Relaxed structures: P-6m2 GaSe(0001) on R-3m NaScO2(10-14)

7 cells of GaSe(0001) on 4 of NaScO2(10-14), with [10-10] along [1-210]; the film is strained by −1.6% and −3.1% in the plane and +1.6% along its normal. The learned potential PET-MAD placed the film on the substrate, for up to three pairs of terminations. DFT then relaxed up to 6 Å on each side of the interface, with the rest of the substrate held and the rest of the film rigid, and the same atoms of each slab alone.

The interface (56 Ga, 32 Na, 64 O, 32 Sc and 56 Se atoms), relaxed in r2SCAN+rVV10:
240
Lattice="-6.31 0 0 -3.155 -12.9512 0 0 0 61.44" pbc="T T F"
Na -7.887 -10.74 6.596
Na -4.732 -10.74 6.596
O -6.312 -8.898 6.633
O -3.157 -8.898 6.633
Na -4.732 -4.264 6.596
Na -1.577 -4.264 6.596
O -6.312 -2.422 6.633
O -3.157 -2.422 6.633
Sc -7.889 -7.601 6.827
Sc -4.734 -7.601 6.827
Sc -4.734 -1.126 6.827
Sc -1.579 -1.126 6.827
O -6.309 -12.6 6.854
O -3.154 -12.6 6.854
O -6.309 -6.125 6.854
O -3.154 -6.125 6.854
Sc -6.311 -12.428 8.946
Sc -3.156 -12.428 8.946
O -7.888 -7.41 8.852
O -4.733 -7.41 8.852
Sc -6.311 -5.953 8.946
Sc -3.156 -5.953 8.946
O -4.733 -0.934 8.852
O -1.578 -0.934 8.852
Na -6.311 -9.237 8.983
Na -3.156 -9.237 8.983
Na -6.311 -2.761 8.983
Na -3.156 -2.761 8.983
O -7.887 -11.035 9.104
O -4.732 -11.035 9.104
O -4.732 -4.559 9.104
O -1.577 -4.559 9.104
O -6.31 -12.354 11.088
O -3.155 -12.354 11.088
O -6.31 -5.878 11.088
O -3.155 -5.878 11.088
Sc -7.888 -10.924 11.217
Sc -4.732 -10.924 11.217
Na -7.888 -7.686 11.217
Na -4.732 -7.686 11.217
Sc -4.732 -4.448 11.217
Sc -1.577 -4.448 11.217
Na -4.732 -1.21 11.217
Na -1.577 -1.21 11.217
O -6.31 -9.494 11.345
O -3.155 -9.494 11.345
O -6.31 -3.018 11.345
O -3.155 -3.018 11.345
O -7.888 -10.816 13.347
O -4.732 -10.816 13.347
O -4.732 -4.341 13.347
O -1.577 -4.341 13.347
Na -6.31 -12.624 13.476
Na -3.155 -12.624 13.476
Sc -6.31 -9.386 13.476
Sc -3.155 -9.386 13.476
Na -6.31 -6.149 13.476
Na -3.155 -6.149 13.476
Sc -6.31 -2.911 13.476
Sc -3.155 -2.911 13.476
O -7.888 -7.956 13.604
O -4.732 -7.956 13.604
O -4.732 -1.481 13.604
O -1.577 -1.481 13.604
O -6.31 -9.279 15.606
O -3.155 -9.279 15.606
O -6.31 -2.804 15.606
O -3.155 -2.804 15.606
Na -7.888 -11.087 15.735
Na -4.732 -11.087 15.735
Sc -7.888 -7.849 15.735
Sc -4.732 -7.849 15.735
Na -4.732 -4.612 15.735
Na -1.577 -4.612 15.735
Sc -4.732 -1.374 15.735
Sc -1.577 -1.374 15.735
O -6.31 -12.895 15.863
O -3.155 -12.895 15.863
O -6.31 -6.419 15.863
O -3.155 -6.419 15.863
O -7.888 -7.742 17.865
O -4.732 -7.742 17.865
O -4.732 -1.266 17.865
O -1.577 -1.266 17.865
Sc -6.31 -12.791 17.99
Sc -3.156 -12.79 17.987
Na -6.311 -9.563 17.997
Na -3.156 -9.562 17.998
Sc -6.311 -6.316 17.989
Sc -3.156 -6.315 17.989
Na -6.31 -3.087 17.999
Na -3.159 -3.086 17.997
O -7.888 -11.376 18.133
O -4.733 -11.376 18.133
O -4.734 -4.901 18.134
O -1.578 -4.901 18.134
O -6.311 -12.694 20.119
O -3.156 -12.696 20.118
O -6.311 -6.22 20.121
O -3.156 -6.219 20.119
Na -7.89 -8.016 20.237
Na -4.731 -8.019 20.235
Na -4.737 -1.545 20.233
Na -1.577 -1.541 20.236
Sc -7.891 -11.3 20.273
Sc -4.732 -11.301 20.274
Sc -4.736 -4.826 20.276
Sc -1.578 -4.824 20.274
O -6.311 -9.842 20.376
O -3.156 -9.844 20.376
O -6.312 -3.37 20.379
O -3.157 -3.365 20.375
O -7.891 -11.141 22.368
O -4.732 -11.141 22.368
Sc -6.312 -9.673 22.401
Sc -3.157 -9.668 22.415
O -4.73 -4.664 22.37
O -1.584 -4.664 22.37
Sc -6.313 -3.197 22.417
Sc -3.158 -3.189 22.401
O -7.887 -8.362 22.598
O -4.737 -8.362 22.599
Na -6.315 -6.514 22.59
Na -3.158 -6.514 22.587
O -4.739 -1.885 22.596
O -1.576 -1.885 22.599
Na -6.308 -0.041 22.569
Na -3.16 -0.034 22.608
Se -6.314 -11.272 25.597
Se -3.156 -9.438 25.604
Se -6.318 -7.575 25.597
Se -3.164 -5.723 25.614
Se -6.32 -3.872 25.603
Se -3.168 -2.028 25.598
Se -6.311 -0.17 25.617
Ga -8.423 -11.275 26.805
Ga -5.27 -9.423 26.794
Ga -2.112 -7.574 26.793
Ga -5.279 -5.735 26.799
Ga -2.122 -3.864 26.801
Ga -5.269 -2.028 26.797
Ga -2.116 -0.177 26.795
Ga -8.436 -11.275 29.229
Ga -5.282 -9.425 29.225
Ga -2.129 -7.578 29.223
Ga -5.283 -5.721 29.227
Ga -2.126 -3.876 29.228
Ga -5.284 -2.025 29.224
Ga -2.129 -0.175 29.226
Se -6.323 -11.275 30.422
Se -3.168 -9.425 30.422
Se -6.323 -7.575 30.422
Se -3.168 -5.725 30.422
Se -6.323 -3.875 30.422
Se -3.168 -2.025 30.422
Se -6.323 -0.174 30.422
Se -8.424 -11.278 33.736
Se -5.269 -9.428 33.736
Se -2.114 -7.578 33.736
Se -5.269 -5.727 33.736
Se -2.114 -3.877 33.736
Se -5.269 -2.027 33.736
Se -2.114 -0.177 33.736
Ga -4.227 -11.278 34.933
Ga -7.382 -9.428 34.933
Ga -4.227 -7.578 34.933
Ga -7.382 -5.728 34.933
Ga -4.227 -3.877 34.933
Ga -1.072 -2.027 34.933
Ga -4.227 -0.177 34.933
Ga -4.225 -11.278 37.364
Ga -7.38 -9.428 37.364
Ga -4.225 -7.577 37.364
Ga -7.38 -5.727 37.364
Ga -4.225 -3.877 37.364
Ga -1.07 -2.027 37.364
Ga -4.225 -0.177 37.364
Se -8.422 -11.277 38.561
Se -5.267 -9.427 38.561
Se -2.112 -7.576 38.561
Se -5.267 -5.726 38.561
Se -2.112 -3.876 38.561
Se -5.267 -2.026 38.561
Se -2.112 -0.176 38.561
Se -6.316 -11.276 41.879
Se -3.161 -9.426 41.879
Se -6.316 -7.576 41.879
Se -3.161 -5.726 41.879
Se -6.316 -3.876 41.879
Se -3.161 -2.026 41.879
Se -6.316 -0.175 41.879
Ga -8.429 -11.277 43.078
Ga -5.274 -9.427 43.078
Ga -2.119 -7.576 43.078
Ga -5.274 -5.726 43.078
Ga -2.119 -3.876 43.078
Ga -5.274 -2.026 43.078
Ga -2.119 -0.176 43.078
Ga -8.436 -11.276 45.505
Ga -5.281 -9.426 45.505
Ga -2.126 -7.576 45.505
Ga -5.281 -5.726 45.505
Ga -2.126 -3.876 45.505
Ga -5.281 -2.025 45.505
Ga -2.126 -0.175 45.505
Se -6.323 -11.275 46.703
Se -3.168 -9.425 46.703
Se -6.323 -7.575 46.703
Se -3.168 -5.725 46.703
Se -6.323 -3.875 46.703
Se -3.168 -2.025 46.703
Se -6.323 -0.174 46.703
Se -8.424 -11.278 50.017
Se -5.269 -9.428 50.017
Se -2.114 -7.578 50.017
Se -5.269 -5.727 50.017
Se -2.114 -3.877 50.017
Se -5.269 -2.027 50.017
Se -2.114 -0.177 50.017
Ga -4.227 -11.278 51.212
Ga -7.382 -9.428 51.212
Ga -4.227 -7.578 51.212
Ga -7.382 -5.728 51.212
Ga -4.227 -3.878 51.212
Ga -1.072 -2.028 51.212
Ga -4.227 -0.177 51.212
Ga -4.236 -11.279 53.646
Ga -7.391 -9.429 53.646
Ga -4.236 -7.579 53.646
Ga -7.391 -5.729 53.646
Ga -4.236 -3.879 53.646
Ga -1.081 -2.029 53.646
Ga -4.236 -0.178 53.646
Se -8.432 -11.278 54.843
Se -5.277 -9.428 54.843
Se -2.122 -7.578 54.843
Se -5.277 -5.728 54.843
Se -2.122 -3.877 54.843
Se -5.277 -2.027 54.843
Se -2.122 -0.177 54.843

The strained slab of P-6m2 GaSe(0001) alone (56 Ga and 56 Se atoms), relaxed in r2SCAN+rVV10:
112
Lattice="-6.31 0 0 -3.155 -12.9512 0 0 0 43.2" pbc="T T F"
Se -6.334 -11.276 6.976
Se -3.18 -9.426 6.976
Se -6.336 -7.575 6.976
Se -3.181 -5.725 6.975
Se -6.336 -3.875 6.976
Se -3.18 -2.025 6.976
Se -6.335 -0.175 6.976
Ga -8.449 -11.277 8.174
Ga -5.295 -9.427 8.175
Ga -2.141 -7.577 8.174
Ga -5.295 -5.726 8.174
Ga -2.141 -3.876 8.175
Ga -5.294 -2.027 8.174
Ga -2.139 -0.176 8.174
Ga -8.443 -11.277 10.607
Ga -5.288 -9.427 10.607
Ga -2.133 -7.576 10.607
Ga -5.288 -5.726 10.607
Ga -2.133 -3.876 10.608
Ga -5.288 -2.026 10.608
Ga -2.133 -0.175 10.608
Se -6.329 -11.276 11.803
Se -3.174 -9.426 11.803
Se -6.329 -7.576 11.803
Se -3.174 -5.725 11.803
Se -6.329 -3.875 11.803
Se -3.174 -2.025 11.803
Se -6.329 -0.175 11.803
Se -8.43 -11.278 15.117
Se -5.275 -9.428 15.117
Se -2.12 -7.578 15.117
Se -5.275 -5.728 15.117
Se -2.12 -3.878 15.117
Se -5.275 -2.027 15.117
Se -2.12 -0.177 15.117
Ga -4.232 -11.278 16.315
Ga -7.387 -9.428 16.315
Ga -4.232 -7.578 16.315
Ga -7.387 -5.728 16.315
Ga -4.232 -3.878 16.315
Ga -1.077 -2.028 16.315
Ga -4.232 -0.177 16.315
Ga -4.23 -11.278 18.745
Ga -7.385 -9.428 18.745
Ga -4.23 -7.578 18.745
Ga -7.385 -5.728 18.745
Ga -4.23 -3.877 18.745
Ga -1.076 -2.027 18.745
Ga -4.23 -0.177 18.745
Se -8.428 -11.277 19.942
Se -5.273 -9.427 19.942
Se -2.118 -7.577 19.942
Se -5.273 -5.727 19.942
Se -2.118 -3.877 19.942
Se -5.273 -2.026 19.942
Se -2.118 -0.176 19.942
Se -6.321 -11.277 23.261
Se -3.166 -9.427 23.261
Se -6.321 -7.576 23.261
Se -3.166 -5.726 23.261
Se -6.321 -3.876 23.261
Se -3.166 -2.026 23.261
Se -6.321 -0.176 23.261
Ga -8.435 -11.277 24.459
Ga -5.28 -9.427 24.459
Ga -2.125 -7.577 24.459
Ga -5.28 -5.727 24.459
Ga -2.125 -3.877 24.459
Ga -5.28 -2.026 24.459
Ga -2.125 -0.176 24.459
Ga -8.442 -11.277 26.887
Ga -5.287 -9.426 26.887
Ga -2.132 -7.576 26.887
Ga -5.287 -5.726 26.887
Ga -2.132 -3.876 26.887
Ga -5.287 -2.026 26.887
Ga -2.132 -0.176 26.887
Se -6.329 -11.276 28.084
Se -3.174 -9.426 28.084
Se -6.329 -7.576 28.084
Se -3.174 -5.725 28.084
Se -6.329 -3.875 28.084
Se -3.174 -2.025 28.084
Se -6.329 -0.175 28.084
Se -8.43 -11.278 31.398
Se -5.275 -9.428 31.398
Se -2.12 -7.578 31.398
Se -5.275 -5.728 31.398
Se -2.12 -3.878 31.398
Se -5.275 -2.027 31.398
Se -2.12 -0.177 31.398
Ga -4.233 -11.279 32.593
Ga -7.388 -9.429 32.593
Ga -4.233 -7.579 32.593
Ga -7.388 -5.728 32.593
Ga -4.233 -3.878 32.593
Ga -1.078 -2.028 32.593
Ga -4.233 -0.178 32.593
Ga -4.242 -11.28 35.027
Ga -7.397 -9.43 35.027
Ga -4.242 -7.579 35.027
Ga -7.397 -5.729 35.027
Ga -4.242 -3.879 35.027
Ga -1.087 -2.029 35.027
Ga -4.242 -0.179 35.027
Se -8.437 -11.278 36.225
Se -5.282 -9.428 36.225
Se -2.128 -7.578 36.225
Se -5.282 -5.728 36.225
Se -2.128 -3.878 36.225
Se -5.282 -2.028 36.225
Se -2.128 -0.177 36.225

The interface (56 Ga, 32 Na, 64 O, 32 Sc and 56 Se atoms), relaxed in r2SCAN+rVV10:
240
Lattice="-6.31 0 0 -3.155 -12.9512 0 0 0 61.44" pbc="T T F"
Na -7.887 -10.74 6.595
Na -4.732 -10.74 6.595
O -6.312 -8.898 6.631
O -3.157 -8.898 6.631
Na -4.732 -4.264 6.595
Na -1.577 -4.264 6.595
O -6.312 -2.422 6.631
O -3.157 -2.422 6.631
Sc -7.889 -7.601 6.825
Sc -4.734 -7.601 6.825
Sc -4.734 -1.126 6.825
Sc -1.579 -1.126 6.825
O -6.309 -12.6 6.852
O -3.154 -12.6 6.852
O -6.309 -6.125 6.852
O -3.154 -6.125 6.852
O -7.888 -7.41 8.85
O -4.733 -7.41 8.85
O -4.733 -0.934 8.85
O -1.578 -0.934 8.85
Sc -6.311 -12.428 8.944
Sc -3.156 -12.428 8.944
Sc -6.311 -5.953 8.944
Sc -3.156 -5.953 8.944
Na -6.311 -9.237 8.981
Na -3.156 -9.237 8.981
Na -6.311 -2.761 8.981
Na -3.156 -2.761 8.981
O -7.887 -11.035 9.102
O -4.732 -11.035 9.102
O -4.732 -4.559 9.102
O -1.577 -4.559 9.102
O -6.31 -12.354 11.086
O -3.155 -12.354 11.086
O -6.31 -5.878 11.086
O -3.155 -5.878 11.086
Sc -7.888 -10.924 11.215
Sc -4.732 -10.924 11.215
Na -7.888 -7.686 11.215
Na -4.732 -7.686 11.215
Sc -4.732 -4.448 11.215
Sc -1.577 -4.448 11.215
Na -4.732 -1.21 11.215
Na -1.577 -1.21 11.215
O -6.31 -9.494 11.343
O -3.155 -9.494 11.343
O -6.31 -3.018 11.343
O -3.155 -3.018 11.343
O -7.888 -10.816 13.345
O -4.732 -10.816 13.345
O -4.732 -4.341 13.345
O -1.577 -4.341 13.345
Na -6.31 -12.624 13.474
Na -3.155 -12.624 13.474
Sc -6.31 -9.386 13.474
Sc -3.155 -9.386 13.474
Na -6.31 -6.149 13.474
Na -3.155 -6.149 13.474
Sc -6.31 -2.911 13.474
Sc -3.155 -2.911 13.474
O -7.888 -7.956 13.602
O -4.732 -7.956 13.602
O -4.732 -1.481 13.602
O -1.577 -1.481 13.602
O -6.31 -9.279 15.604
O -3.155 -9.279 15.604
O -6.31 -2.804 15.604
O -3.155 -2.804 15.604
Na -7.888 -11.087 15.733
Na -4.732 -11.087 15.733
Sc -7.888 -7.849 15.733
Sc -4.732 -7.849 15.733
Na -4.732 -4.612 15.733
Na -1.577 -4.612 15.733
Sc -4.732 -1.374 15.733
Sc -1.577 -1.374 15.733
O -6.31 -12.895 15.861
O -3.155 -12.895 15.861
O -6.31 -6.419 15.861
O -3.155 -6.419 15.861
O -7.888 -7.742 17.863
O -4.732 -7.742 17.863
O -4.732 -1.266 17.863
O -1.577 -1.266 17.863
Sc -6.31 -12.791 17.986
Sc -3.155 -12.791 17.988
Na -6.31 -9.562 17.996
Na -3.155 -9.563 17.995
Sc -6.31 -6.315 17.987
Sc -3.155 -6.316 17.986
Na -6.31 -3.087 17.995
Na -3.155 -3.088 17.996
O -7.888 -11.376 18.133
O -4.733 -11.376 18.133
O -4.732 -4.901 18.134
O -1.578 -4.901 18.134
O -6.31 -12.696 20.117
O -3.155 -12.695 20.119
O -6.31 -6.22 20.118
O -3.155 -6.221 20.119
Na -7.887 -8.018 20.235
Na -4.734 -8.018 20.234
Na -4.731 -1.542 20.233
Na -1.58 -1.543 20.232
Sc -7.887 -11.3 20.273
Sc -4.734 -11.3 20.273
Sc -4.731 -4.825 20.273
Sc -1.58 -4.825 20.273
O -6.31 -9.843 20.376
O -3.155 -9.843 20.377
O -6.31 -3.365 20.374
O -3.156 -3.37 20.377
O -7.884 -11.142 22.368
O -4.737 -11.141 22.368
Sc -6.311 -9.667 22.412
Sc -3.156 -9.674 22.405
O -4.737 -4.664 22.368
O -1.575 -4.665 22.368
Sc -6.311 -3.192 22.397
Sc -3.156 -3.196 22.416
O -7.891 -8.363 22.6
O -4.729 -8.362 22.599
Na -6.311 -6.514 22.591
Na -3.156 -6.514 22.581
O -4.73 -1.885 22.597
O -1.581 -1.886 22.595
Na -6.311 -0.035 22.604
Na -3.155 -0.043 22.565
Se -6.3 -12.898 25.614
Se -3.155 -11.045 25.594
Se -6.304 -9.207 25.601
Se -3.147 -7.349 25.599
Se -6.306 -5.496 25.605
Se -3.149 -3.648 25.601
Se -6.308 -1.8 25.592
Ga -8.417 -12.903 26.792
Ga -5.262 -11.045 26.801
Ga -8.414 -9.202 26.791
Ga -5.255 -7.346 26.788
Ga -2.11 -5.507 26.796
Ga -5.262 -3.638 26.794
Ga -2.099 -1.801 26.793
Ga -8.424 -12.899 29.222
Ga -5.266 -11.05 29.225
Ga -8.423 -9.199 29.221
Ga -5.269 -7.352 29.219
Ga -2.113 -5.496 29.223
Ga -5.266 -3.65 29.223
Ga -2.114 -1.8 29.22
Se -6.308 -12.9 30.418
Se -3.153 -11.05 30.418
Se -6.308 -9.2 30.418
Se -3.153 -7.35 30.418
Se -6.308 -5.5 30.418
Se -3.153 -3.649 30.418
Se -6.308 -1.799 30.418
Se -4.202 -12.9 33.736
Se -7.357 -11.05 33.736
Se -4.202 -9.199 33.736
Se -7.356 -7.349 33.736
Se -4.202 -5.499 33.736
Se -1.046 -3.649 33.736
Se -4.202 -1.799 33.736
Ga -6.315 -12.9 34.935
Ga -3.16 -11.05 34.935
Ga -6.315 -9.2 34.935
Ga -3.16 -7.35 34.935
Ga -6.315 -5.499 34.935
Ga -3.16 -3.649 34.935
Ga -6.315 -1.799 34.935
Ga -6.322 -12.899 37.362
Ga -3.167 -11.049 37.362
Ga -6.322 -9.199 37.362
Ga -3.167 -7.349 37.362
Ga -6.322 -5.499 37.362
Ga -3.167 -3.649 37.362
Ga -6.322 -1.798 37.362
Se -4.209 -12.899 38.559
Se -7.364 -11.049 38.559
Se -4.209 -9.198 38.559
Se -7.364 -7.348 38.559
Se -4.209 -5.498 38.559
Se -1.054 -3.648 38.559
Se -4.209 -1.798 38.559
Se -6.31 -12.901 41.873
Se -3.155 -11.051 41.873
Se -6.31 -9.201 41.873
Se -3.155 -7.351 41.873
Se -6.31 -5.501 41.873
Se -3.155 -3.651 41.873
Se -6.31 -1.8 41.873
Ga -8.423 -12.901 43.071
Ga -5.268 -11.051 43.071
Ga -8.422 -9.201 43.071
Ga -5.268 -7.351 43.071
Ga -2.112 -5.501 43.071
Ga -5.268 -3.651 43.071
Ga -2.112 -1.8 43.071
Ga -8.421 -12.901 45.501
Ga -5.266 -11.051 45.501
Ga -8.421 -9.201 45.501
Ga -5.266 -7.351 45.501
Ga -2.111 -5.5 45.501
Ga -5.266 -3.65 45.501
Ga -2.111 -1.8 45.501
Se -6.308 -12.9 46.698
Se -3.153 -11.05 46.698
Se -6.308 -9.2 46.698
Se -3.153 -7.35 46.698
Se -6.308 -5.5 46.698
Se -3.153 -3.649 46.698
Se -6.308 -1.799 46.698
Se -4.202 -12.9 50.017
Se -7.357 -11.05 50.017
Se -4.202 -9.199 50.017
Se -7.356 -7.349 50.017
Se -4.202 -5.499 50.017
Se -1.046 -3.649 50.017
Se -4.202 -1.799 50.017
Ga -6.315 -12.9 51.212
Ga -3.16 -11.05 51.212
Ga -6.315 -9.2 51.212
Ga -3.16 -7.35 51.212
Ga -6.315 -5.5 51.212
Ga -3.16 -3.649 51.212
Ga -6.315 -1.799 51.212
Ga -6.323 -12.901 53.645
Ga -3.168 -11.051 53.645
Ga -6.323 -9.2 53.645
Ga -3.168 -7.35 53.645
Ga -6.323 -5.5 53.645
Ga -3.168 -3.65 53.645
Ga -6.323 -1.8 53.645
Se -4.208 -12.9 54.842
Se -7.363 -11.05 54.842
Se -4.208 -9.199 54.842
Se -7.363 -7.349 54.842
Se -4.208 -5.499 54.842
Se -1.053 -3.649 54.842
Se -4.208 -1.799 54.842

The strained slab of P-6m2 GaSe(0001) alone (56 Ga and 56 Se atoms), relaxed in r2SCAN+rVV10:
112
Lattice="-6.31 0 0 -3.155 -12.9512 0 0 0 43.2" pbc="T T F"
Se -6.314 -12.897 6.976
Se -3.157 -11.047 6.973
Se -6.312 -9.197 6.974
Se -3.158 -7.348 6.974
Se -6.314 -5.497 6.974
Se -3.159 -3.647 6.975
Se -6.312 -1.797 6.975
Ga -8.428 -12.898 8.173
Ga -5.272 -11.048 8.173
Ga -8.427 -9.199 8.172
Ga -5.273 -7.348 8.172
Ga -2.119 -5.498 8.173
Ga -5.274 -3.648 8.173
Ga -2.117 -1.798 8.173
Ga -8.42 -12.898 10.606
Ga -5.265 -11.048 10.606
Ga -8.42 -9.198 10.606
Ga -5.265 -7.348 10.606
Ga -2.11 -5.497 10.606
Ga -5.265 -3.648 10.606
Ga -2.11 -1.797 10.606
Se -6.306 -12.897 11.802
Se -3.151 -11.047 11.802
Se -6.306 -9.197 11.802
Se -3.151 -7.347 11.802
Se -6.306 -5.496 11.802
Se -3.151 -3.646 11.802
Se -6.306 -1.796 11.802
Se -4.2 -12.897 15.12
Se -7.355 -11.046 15.12
Se -4.2 -9.196 15.12
Se -7.355 -7.346 15.12
Se -4.2 -5.496 15.12
Se -1.045 -3.646 15.12
Se -4.2 -1.796 15.12
Ga -6.314 -12.897 16.319
Ga -3.159 -11.047 16.319
Ga -6.314 -9.197 16.319
Ga -3.159 -7.346 16.319
Ga -6.314 -5.496 16.319
Ga -3.159 -3.646 16.319
Ga -6.314 -1.796 16.319
Ga -6.32 -12.896 18.746
Ga -3.165 -11.046 18.746
Ga -6.32 -9.196 18.746
Ga -3.165 -7.346 18.746
Ga -6.32 -5.496 18.746
Ga -3.165 -3.646 18.746
Ga -6.32 -1.795 18.746
Se -4.207 -12.896 19.944
Se -7.362 -11.046 19.944
Se -4.207 -9.195 19.944
Se -7.363 -7.345 19.944
Se -4.207 -5.495 19.944
Se -1.052 -3.645 19.944
Se -4.207 -1.795 19.944
Se -6.308 -12.898 23.258
Se -3.153 -11.048 23.258
Se -6.308 -9.198 23.258
Se -3.153 -7.348 23.258
Se -6.308 -5.497 23.258
Se -3.153 -3.647 23.258
Se -6.308 -1.797 23.258
Ga -8.421 -12.898 24.455
Ga -5.266 -11.048 24.455
Ga -8.421 -9.198 24.455
Ga -5.266 -7.348 24.455
Ga -2.111 -5.498 24.455
Ga -5.266 -3.647 24.455
Ga -2.111 -1.797 24.455
Ga -8.419 -12.898 26.886
Ga -5.264 -11.048 26.886
Ga -8.419 -9.198 26.886
Ga -5.264 -7.347 26.886
Ga -2.109 -5.497 26.886
Ga -5.264 -3.647 26.886
Ga -2.109 -1.797 26.886
Se -6.306 -12.897 28.083
Se -3.151 -11.047 28.083
Se -6.306 -9.197 28.083
Se -3.151 -7.347 28.083
Se -6.306 -5.496 28.083
Se -3.151 -3.646 28.083
Se -6.306 -1.796 28.083
Se -4.2 -12.897 31.401
Se -7.355 -11.046 31.401
Se -4.2 -9.196 31.401
Se -7.355 -7.346 31.401
Se -4.2 -5.496 31.401
Se -1.045 -3.646 31.401
Se -4.2 -1.796 31.401
Ga -6.313 -12.897 32.596
Ga -3.158 -11.047 32.596
Ga -6.313 -9.197 32.596
Ga -3.158 -7.347 32.596
Ga -6.313 -5.496 32.596
Ga -3.158 -3.646 32.596
Ga -6.313 -1.796 32.596
Ga -6.321 -12.898 35.03
Ga -3.166 -11.048 35.03
Ga -6.321 -9.197 35.03
Ga -3.166 -7.347 35.03
Ga -6.321 -5.497 35.03
Ga -3.166 -3.647 35.03
Ga -6.321 -1.797 35.03
Se -4.207 -12.896 36.227
Se -7.362 -11.046 36.227
Se -4.207 -9.196 36.227
Se -7.362 -7.346 36.227
Se -4.207 -5.496 36.227
Se -1.052 -3.646 36.227
Se -4.207 -1.796 36.227
